Relaxed crystal structures

KH3F4 (R-3c), relaxed in r2SCAN:
{"group": "R-3c", "cell": {"a": 7.44, "c": 11.496}, "sites": [["K", "6b", 0, 0, 0], ["H", "18e", 0.1909, 0, 0.25], ["F", "6a", 0, 0, 0.25], ["F", "18e", 0.3227, 0, 0.25]]}

K2PbSnO3 (R3m), relaxed in r2SCAN:
{"group": "R3m", "cell": {"a": 6.128, "c": 14.202}, "sites": [["K", "3a", 0, 0, 0], ["K", "3a", 0, 0, 0.5011], ["Sn", "3a", 0, 0, 0.2561], ["Pb", "3a", 0, 0, 0.7464], ["O", "9b", 0.4977, 0.5023, -0.0047]]}

KTl3SnS3 (Cc), relaxed in r2SCAN:
{"group": "Ia", "cell": {"a": 13.31, "b": 8.56, "c": 8.212, "beta": 93.18}, "sites": [["K", "4a", 0.155, 0.6414, 0.152], ["Tl", "4a", 0.1801, 0.3218, 0.8806], ["Tl", "4a", 0.3793, 0.3921, 0.2444], ["Tl", "4a", 0.3725, 0.6378, 0.8645], ["Sn", "4a", 0.0248, 0.0066, 0.0381], ["S", "4a", 0.2096, -0.0129, 0.0141], ["S", "4a", 0.0059, 0.8752, 0.3142], ["S", "4a", 0.0219, 0.2872, 0.1509]]}

KTl3PbS3 (Cc), relaxed in r2SCAN:
{"group": "Ia", "cell": {"a": 13.218, "b": 8.432, "c": 8.232, "beta": 91.35}, "sites": [["K", "4a", 0.155, 0.6482, 0.152], ["Tl", "4a", 0.1598, 0.3439, 0.8583], ["Tl", "4a", 0.3567, 0.3402, 0.1624], ["Tl", "4a", 0.3623, 0.6393, 0.8599], ["Pb", "4a", 0.0145, 0.0089, 0.0125], ["S", "4a", 0.2147, 0.0029, 0.0064], ["S", "4a", -0.0072, 0.8582, 0.3261], ["S", "4a", 0.0056, 0.309, 0.1608]]}

K2Pb2Se3 (I213), relaxed in r2SCAN:
{"group": "I2_13", "cell": {"a": 9.545}, "sites": [["K", "8a", 0.1648, 0.1648, 0.1648], ["Pb", "8a", -0.094, -0.094, -0.094], ["Se", "12b", -0.1543, 0, 0.25]]}

K2Pb2Te3 (R3), relaxed in r2SCAN:
{"group": "R3", "cell": {"a": 14.025, "c": 9.577}, "sites": [["K", "3a", 0, 0, 0], ["K", "9b", 0.0399, 0.4395, 0.7734], ["Pb", "3a", 0, 0, 0.5852], ["Pb", "9b", 0.0383, 0.6057, 0.2877], ["Te", "9b", 0.1462, 0.7125, 0.8808], ["Te", "9b", 0.1856, 0.4577, 0.4139]]}

K2Pb2Se3 (R3), relaxed in PBEsol:
{"group": "R3", "cell": {"a": 13.082, "c": 8.797}, "sites": [["K", "3a", 0, 0, 0], ["K", "9b", 0.0387, 0.4419, 0.7707], ["Pb", "3a", 0, 0, 0.5719], ["Pb", "9b", 0.0368, 0.5984, 0.2746], ["Se", "9b", 0.1434, 0.7129, 0.8741], ["Se", "9b", 0.1848, 0.4612, 0.4088]]}

K2Pb2Se3 (R3), relaxed in r2SCAN:
{"group": "R3", "cell": {"a": 13.248, "c": 9.055}, "sites": [["K", "3a", 0, 0, 0], ["K", "9b", 0.0337, 0.4399, 0.7632], ["Pb", "3a", 0, 0, 0.5853], ["Pb", "9b", 0.032, 0.5965, 0.2656], ["Se", "9b", 0.1421, 0.7134, 0.86], ["Se", "9b", 0.1841, 0.4605, 0.4101]]}
